Relaxed structures: R-3m CsICl2(01-12) on P3221 SiO2(10-10)

3 cells of CsICl2(01-12) on 4 of SiO2(10-10), with [01-1-1] along [0001]; the film is strained by +4.2% and −1.1% in the plane and −1.0% along its normal. The learned potential PET-MAD placed the film on the substrate, for up to three pairs of terminations. DFT then relaxed up to 6 Å on each side of the interface, with the rest of the substrate held and the rest of the film rigid, and the same atoms of each slab alone.

The interface (30 Cl, 15 Cs, 15 I, 120 O and 60 Si atoms), relaxed in r2SCAN+rVV10:
240
Lattice="0 5.3827 0 -19.496 0 0 0 0 56" pbc="T T F"
O -15.023 4.505 6.918
O -10.149 4.505 6.918
O -5.275 4.505 6.918
O -0.401 4.505 6.918
Si -14.653 3.753 8.169
Si -9.779 3.753 8.169
Si -4.905 3.753 8.169
Si -0.031 3.753 8.169
O -15.361 2.419 8.711
O -10.487 2.419 8.711
O -5.613 2.419 8.711
O -0.739 2.419 8.711
O -18.421 4.196 9.265
O -13.547 4.196 9.265
O -8.673 4.196 9.265
O -3.799 4.196 9.265
O -17.368 1.178 9.855
O -12.494 1.178 9.855
O -7.62 1.178 9.855
O -2.746 1.178 9.855
Si -15.901 1.794 10.101
Si -11.027 1.794 10.101
Si -6.153 1.794 10.101
Si -1.279 1.794 10.101
Si -18.336 5.38 10.377
Si -13.462 5.38 10.377
Si -8.588 5.38 10.377
Si -3.714 5.38 10.377
O -14.941 0.599 10.607
O -10.067 0.599 10.607
O -5.193 0.599 10.607
O -0.319 0.599 10.607
O -15.934 2.972 11.203
O -11.06 2.972 11.203
O -6.186 2.972 11.203
O -1.312 2.972 11.203
O -17.8 4.76 11.76
O -12.926 4.76 11.76
O -8.052 4.76 11.76
O -3.178 4.76 11.76
Si -16.877 3.579 12.364
Si -12.003 3.579 12.364
Si -7.129 3.579 12.364
Si -2.255 3.579 12.364
O -17.82 2.396 12.928
O -12.946 2.396 12.928
O -8.072 2.396 12.928
O -3.198 2.396 12.928
O -15.952 4.193 13.528
O -11.078 4.193 13.528
O -6.204 4.193 13.528
O -1.33 4.193 13.528
O -14.967 1.19 14.097
O -10.093 1.19 14.097
O -5.219 1.19 14.097
O -0.345 1.19 14.097
Si -18.364 1.794 14.323
Si -13.49 1.794 14.323
Si -8.616 1.794 14.323
Si -3.742 1.794 14.323
Si -15.927 0 14.623
Si -11.053 0 14.623
Si -6.179 0 14.623
Si -1.305 0 14.623
O -17.404 0.604 14.849
O -12.53 0.604 14.849
O -7.656 0.604 14.849
O -2.782 0.604 14.849
O -18.389 2.984 15.417
O -13.515 2.984 15.417
O -8.641 2.984 15.417
O -3.767 2.984 15.417
O -15.384 4.779 16.015
O -10.51 4.779 16.015
O -5.636 4.779 16.015
O -0.762 4.779 16.015
Si -19.323 3.588 16.583
Si -14.449 3.588 16.583
Si -9.575 3.588 16.583
Si -4.701 3.588 16.583
O -15.384 2.398 17.151
O -10.51 2.398 17.151
O -5.636 2.398 17.151
O -0.762 2.398 17.151
O -18.389 4.193 17.749
O -13.515 4.193 17.749
O -8.641 4.193 17.749
O -3.767 4.193 17.749
O -17.404 1.19 18.318
O -12.53 1.19 18.318
O -7.656 1.19 18.318
O -2.782 1.19 18.318
Si -15.927 1.794 18.544
Si -11.053 1.794 18.544
Si -6.179 1.794 18.544
Si -1.305 1.794 18.544
Si -18.364 0 18.844
Si -13.49 0 18.844
Si -8.616 0 18.844
Si -3.742 0 18.844
O -14.967 0.604 19.07
O -10.093 0.604 19.07
O -5.219 0.604 19.07
O -0.345 0.604 19.07
O -15.952 2.984 19.638
O -11.078 2.984 19.638
O -6.204 2.984 19.638
O -1.33 2.984 19.638
O -17.821 4.779 20.236
O -12.947 4.779 20.236
O -8.073 4.779 20.236
O -3.199 4.779 20.236
Si -16.886 3.588 20.804
Si -12.012 3.588 20.804
Si -7.138 3.588 20.804
Si -2.264 3.588 20.804
O -17.821 2.398 21.372
O -12.947 2.398 21.372
O -8.073 2.398 21.372
O -3.199 2.398 21.372
O -15.952 4.193 21.97
O -11.078 4.193 21.97
O -6.204 4.193 21.97
O -1.33 4.193 21.97
O -14.967 1.19 22.539
O -10.093 1.19 22.539
O -5.219 1.19 22.539
O -0.345 1.19 22.539
Si -18.364 1.794 22.765
Si -13.49 1.794 22.765
Si -8.616 1.794 22.765
Si -3.742 1.794 22.765
Si -1.329 0.025 23.02
Si -15.927 0.001 23.06
Si -11.038 5.373 23.076
Si -6.147 5.351 23.1
O -17.404 0.61 23.294
O -12.516 0.607 23.283
O -7.624 0.61 23.289
O -2.807 0.586 23.25
O -3.742 2.983 23.795
O -13.566 2.93 23.93
O -8.669 2.928 23.901
O -18.375 3 23.906
O -15.407 4.78 24.449
O -0.728 4.913 24.4
O -5.594 4.659 24.485
O -10.473 4.767 24.464
Si -19.285 3.782 25.009
Si -14.351 3.744 25.095
Si -4.437 3.652 25.06
Si -9.362 3.764 25.089
O -0.813 2.656 25.577
O -3.201 4.513 25.625
O -8.154 4.606 25.752
O -13.272 4.625 25.917
O -4.827 2.472 26.124
O -15.186 2.763 26.064
O -10.047 2.814 26.197
O -18.552 4.634 26.199
O -16.815 0.943 27.078
O -6.676 1.007 27.096
O -11.765 1.077 27.072
Si -1.174 2.273 27.096
Si -2.863 4.918 27.128
Si -7.886 5.346 27.15
O -2.053 0.93 27.214
Si -13.03 0.111 27.252
Si -18.284 0.377 27.356
Si -5.148 1.469 27.4
Si -10.37 1.824 27.441
Si -15.559 1.93 27.405
O -4.332 0.038 27.649
O -9.243 0.671 27.589
O -19.234 1.694 27.649
O -14.308 0.951 27.719
O -1.974 3.616 27.738
Cl -7.408 3.895 28.494
O -15.867 2.907 28.649
O -4.887 2.351 28.723
Cl -12.726 4.136 28.731
O -10.374 2.632 28.831
Cl -18.504 4.647 29.064
I -16.654 1.986 30.388
I -4.831 1.431 30.593
I -10.796 1.64 30.606
Cs -1.585 4.739 31.42
Cs -8.051 4.671 31.634
Cs -14.328 4.756 31.554
Cl -17.632 0.619 32.505
Cl -11.193 0.225 32.905
Cl -4.712 0.119 32.95
Cl -7.909 2.091 33.639
Cl -1.49 2.091 33.59
Cl -14.393 2.127 33.673
I -14.415 0.174 35.297
I -7.917 0.174 35.297
I -1.418 0.174 35.297
Cs -17.665 2.866 35.297
Cs -11.166 2.866 35.297
Cs -4.667 2.866 35.297
Cl -14.398 3.649 36.985
Cl -7.899 3.649 36.985
Cl -1.401 3.649 36.985
Cl -17.68 0.234 37.614
Cl -11.181 0.234 37.614
Cl -4.683 0.234 37.614
Cs -14.415 1.016 39.307
Cs -7.917 1.016 39.307
Cs -1.418 1.016 39.307
I -17.665 3.706 39.308
I -11.166 3.706 39.308
I -4.667 3.706 39.308
Cl -17.647 1.798 40.996
Cl -11.149 1.798 40.996
Cl -4.65 1.798 40.996
Cl -14.431 3.766 41.624
Cl -7.932 3.766 41.624
Cl -1.433 3.766 41.624
I -14.415 1.856 43.318
I -7.917 1.856 43.318
I -1.418 1.856 43.318
Cs -17.665 4.548 43.317
Cs -11.166 4.548 43.317
Cs -4.667 4.548 43.317
Cl -14.407 5.335 45.024
Cl -7.908 5.335 45.024
Cl -1.41 5.335 45.024
Cl -17.659 1.883 45.666
Cl -11.16 1.883 45.666
Cl -4.661 1.883 45.666
Cs -14.412 2.679 47.274
Cs -7.913 2.679 47.274
Cs -1.414 2.679 47.274
I -17.66 5.353 47.428
I -11.161 5.353 47.428
I -4.663 5.353 47.428
Cl -17.658 3.463 49.092
Cl -11.16 3.463 49.092
Cl -4.661 3.463 49.092

The strained slab of R-3m CsICl2(01-12) alone (30 Cl, 15 Cs and 15 I atoms), relaxed in r2SCAN+rVV10:
60
Lattice="0 5.3827 0 -19.496 0 0 0 0 33.6" pbc="T T F"
Cl -17.761 3.861 7.064
Cl -11.262 3.861 7.064
Cl -4.763 3.861 7.064
I -17.761 1.973 8.707
I -11.263 1.973 8.707
I -4.764 1.973 8.707
Cs -14.511 4.658 8.859
Cs -8.012 4.658 8.859
Cs -1.514 4.658 8.859
Cl -17.76 0.04 10.473
Cl -11.261 0.04 10.473
Cl -4.763 0.04 10.473
Cl -14.514 1.993 11.098
Cl -8.015 1.993 11.098
Cl -1.517 1.993 11.098
I -14.505 0.076 12.796
I -8.007 0.076 12.796
I -1.508 0.076 12.796
Cs -17.755 2.768 12.795
Cs -11.256 2.768 12.795
Cs -4.757 2.768 12.795
Cl -14.488 3.551 14.484
Cl -7.989 3.551 14.484
Cl -1.491 3.551 14.484
Cl -17.77 0.136 15.113
Cl -11.271 0.136 15.113
Cl -4.772 0.136 15.113
Cs -14.505 0.918 16.806
Cs -8.007 0.918 16.806
Cs -1.508 0.918 16.806
I -17.754 3.608 16.807
I -11.256 3.608 16.807
I -4.757 3.608 16.807
Cl -17.737 1.701 18.495
Cl -11.239 1.701 18.495
Cl -4.74 1.701 18.495
Cl -14.52 3.668 19.123
Cl -8.022 3.668 19.123
Cl -1.523 3.668 19.123
I -14.505 1.758 20.817
I -8.007 1.758 20.817
I -1.508 1.758 20.817
Cs -17.755 4.45 20.816
Cs -11.256 4.45 20.816
Cs -4.757 4.45 20.816
Cl -14.497 5.237 22.523
Cl -7.998 5.237 22.523
Cl -1.5 5.237 22.523
Cl -17.749 1.785 23.165
Cl -11.25 1.785 23.165
Cl -4.751 1.785 23.165
Cs -14.502 2.581 24.773
Cs -8.003 2.581 24.773
Cs -1.504 2.581 24.773
I -17.75 5.255 24.926
I -11.251 5.255 24.926
I -4.753 5.255 24.926
Cl -17.748 3.365 26.591
Cl -11.25 3.365 26.591
Cl -4.751 3.365 26.591

The interface (30 Cl, 15 Cs, 15 I, 120 O and 60 Si atoms), relaxed in r2SCAN+rVV10:
240
Lattice="0 5.3827 0 -19.496 0 0 0 0 56" pbc="T T F"
O -18.512 3.945 7.402
O -13.638 3.945 7.402
O -8.764 3.945 7.402
O -3.89 3.945 7.402
O -16.743 0.761 7.64
O -11.87 0.761 7.64
O -6.995 0.761 7.64
O -2.122 0.761 7.64
Si -18.028 5.165 8.191
Si -13.154 5.165 8.191
Si -8.28 5.165 8.191
Si -3.406 5.165 8.191
Si -15.658 1.584 8.409
Si -10.784 1.584 8.409
Si -5.91 1.584 8.409
Si -1.036 1.584 8.409
O -19.09 1.032 8.497
O -14.216 1.032 8.497
O -9.342 1.032 8.497
O -4.468 1.032 8.497
O -15.938 2.802 9.353
O -11.064 2.802 9.353
O -6.19 2.802 9.353
O -1.316 2.802 9.353
O -17.526 4.863 9.755
O -12.652 4.863 9.755
O -7.778 4.863 9.755
O -2.904 4.863 9.755
Si -16.86 3.586 10.451
Si -11.986 3.586 10.451
Si -7.112 3.586 10.451
Si -2.238 3.586 10.451
O -17.87 2.469 11.025
O -12.996 2.469 11.025
O -8.122 2.469 11.025
O -3.248 2.469 11.025
O -15.924 4.16 11.637
O -11.05 4.16 11.637
O -6.176 4.16 11.637
O -1.302 4.16 11.637
O -14.964 1.18 12.16
O -10.09 1.18 12.16
O -5.216 1.18 12.16
O -0.342 1.18 12.16
Si -18.367 1.802 12.405
Si -13.493 1.802 12.405
Si -8.619 1.802 12.405
Si -3.745 1.802 12.405
Si -15.927 0 12.706
Si -11.053 0 12.706
Si -6.179 0 12.706
Si -1.305 0 12.706
O -17.404 0.604 12.932
O -12.53 0.604 12.932
O -7.656 0.604 12.932
O -2.782 0.604 12.932
O -18.389 2.984 13.5
O -13.515 2.984 13.5
O -8.641 2.984 13.5
O -3.767 2.984 13.5
O -15.384 4.779 14.098
O -10.51 4.779 14.098
O -5.636 4.779 14.098
O -0.762 4.779 14.098
Si -19.323 3.588 14.666
Si -14.449 3.588 14.666
Si -9.575 3.588 14.666
Si -4.701 3.588 14.666
O -15.384 2.398 15.235
O -10.51 2.398 15.235
O -5.636 2.398 15.235
O -0.762 2.398 15.235
O -18.389 4.193 15.832
O -13.515 4.193 15.832
O -8.641 4.193 15.832
O -3.767 4.193 15.832
O -17.404 1.19 16.401
O -12.53 1.19 16.401
O -7.656 1.19 16.401
O -2.782 1.19 16.401
Si -15.927 1.794 16.627
Si -11.053 1.794 16.627
Si -6.179 1.794 16.627
Si -1.305 1.794 16.627
Si -18.364 0 16.927
Si -13.49 0 16.927
Si -8.616 0 16.927
Si -3.742 0 16.927
O -14.967 0.604 17.153
O -10.093 0.604 17.153
O -5.219 0.604 17.153
O -0.345 0.604 17.153
O -15.952 2.984 17.721
O -11.078 2.984 17.721
O -6.204 2.984 17.721
O -1.33 2.984 17.721
O -17.821 4.779 18.319
O -12.947 4.779 18.319
O -8.073 4.779 18.319
O -3.199 4.779 18.319
Si -16.886 3.588 18.887
Si -12.012 3.588 18.887
Si -7.138 3.588 18.887
Si -2.264 3.588 18.887
O -17.821 2.398 19.456
O -12.947 2.398 19.456
O -8.073 2.398 19.456
O -3.199 2.398 19.456
O -15.952 4.193 20.053
O -11.078 4.193 20.053
O -6.204 4.193 20.053
O -1.33 4.193 20.053
O -14.967 1.19 20.622
O -10.093 1.19 20.622
O -5.219 1.19 20.622
O -0.345 1.19 20.622
Si -18.364 1.794 20.848
Si -13.49 1.794 20.848
Si -8.616 1.794 20.848
Si -3.742 1.794 20.848
Si -15.927 0 21.148
Si -11.053 0 21.148
Si -6.179 0 21.148
Si -1.305 0 21.148
O -17.404 0.604 21.374
O -12.53 0.604 21.374
O -7.656 0.604 21.374
O -2.782 0.604 21.374
O -18.389 2.984 21.942
O -13.515 2.984 21.942
O -8.641 2.984 21.942
O -3.767 2.984 21.942
O -5.685 4.732 22.543
O -15.374 4.775 22.538
O -10.496 4.805 22.541
O -0.766 4.778 22.539
Si -19.328 3.585 23.111
Si -14.436 3.593 23.13
Si -4.662 3.616 23.102
Si -9.515 3.66 23.115
O -15.367 2.424 23.748
O -0.79 2.403 23.669
O -5.433 2.345 23.759
O -10.417 2.526 23.811
O -8.485 4.368 24.146
O -3.751 4.346 24.202
O -18.405 4.176 24.288
O -13.488 4.204 24.287
O -12.446 1.183 24.8
O -7.611 1.445 24.831
O -17.348 1.124 24.875
O -2.823 1.296 24.919
Si -15.898 1.785 25.138
Si -11.008 1.82 25.135
Si -1.288 1.839 25.1
Si -6.106 1.907 25.141
Si -8.5 0.146 25.264
Si -13.402 0.009 25.385
Si -3.693 0.041 25.395
Si -18.361 5.359 25.395
O -14.865 0.642 25.645
O -9.996 0.621 25.561
O -0.341 0.622 25.573
O -5.321 0.496 25.734
O -1.293 3.048 26.167
O -5.952 3.114 26.189
O -16.022 2.948 26.253
O -11.086 2.881 26.332
O -7.743 4.968 26.573
O -3.237 4.703 26.719
O -17.866 4.742 26.794
O -12.781 4.823 26.76
Si -6.239 4.53 26.956
Si -2.431 3.405 27.295
Si -17.014 3.506 27.421
Si -11.913 3.655 27.501
O -3.247 2.242 27.876
O -17.713 2.546 28.397
O -5.757 4.722 28.39
Cl -10.253 4.81 28.361
Cl -15.55 4.713 28.596
O -12.553 2.877 28.665
Cl -1.282 4.502 28.762
Cs -5.361 1.908 29.783
I -9.298 3.065 30.283
Cs -18.224 0.671 30.477
Cs -12.43 0.706 30.571
I -15.33 3.087 30.69
I -1.822 2.883 30.847
Cl -8.556 1.54 32.045
Cl -15.235 1.456 32.563
Cl -2.275 1.318 32.655
Cl -18.366 3.348 33.107
Cl -11.972 3.331 33.076
Cl -5.408 3.356 33.117
I -18.443 1.423 34.775
I -11.944 1.423 34.775
I -5.446 1.423 34.775
Cs -15.193 4.115 34.774
Cs -8.695 4.115 34.774
Cs -2.196 4.115 34.774
Cl -18.46 4.898 36.463
Cl -11.961 4.898 36.463
Cl -5.463 4.898 36.463
Cl -15.178 1.482 37.091
Cl -8.68 1.482 37.091
Cl -2.181 1.482 37.091
Cs -18.443 2.265 38.784
Cs -11.944 2.265 38.784
Cs -5.446 2.265 38.784
I -15.194 4.955 38.785
I -8.695 4.955 38.785
I -2.196 4.955 38.785
Cl -15.211 3.047 40.473
Cl -8.712 3.047 40.473
Cl -2.213 3.047 40.473
Cl -18.428 5.015 41.101
Cl -11.929 5.015 41.101
Cl -5.43 5.015 41.101
Cs -15.193 0.414 42.794
Cs -8.695 0.414 42.794
Cs -2.196 0.414 42.794
I -18.443 3.105 42.795
I -11.944 3.105 42.795
I -5.446 3.105 42.795
Cl -18.451 1.201 44.501
Cl -11.953 1.201 44.501
Cl -5.454 1.201 44.501
Cl -15.2 3.132 45.143
Cl -8.701 3.132 45.143
Cl -2.202 3.132 45.143
Cs -18.446 3.928 46.751
Cs -11.948 3.928 46.751
Cs -5.449 3.928 46.751
I -15.198 1.219 46.905
I -8.699 1.219 46.905
I -2.201 1.219 46.905
Cl -15.2 4.712 48.569
Cl -8.701 4.712 48.569
Cl -2.202 4.712 48.569
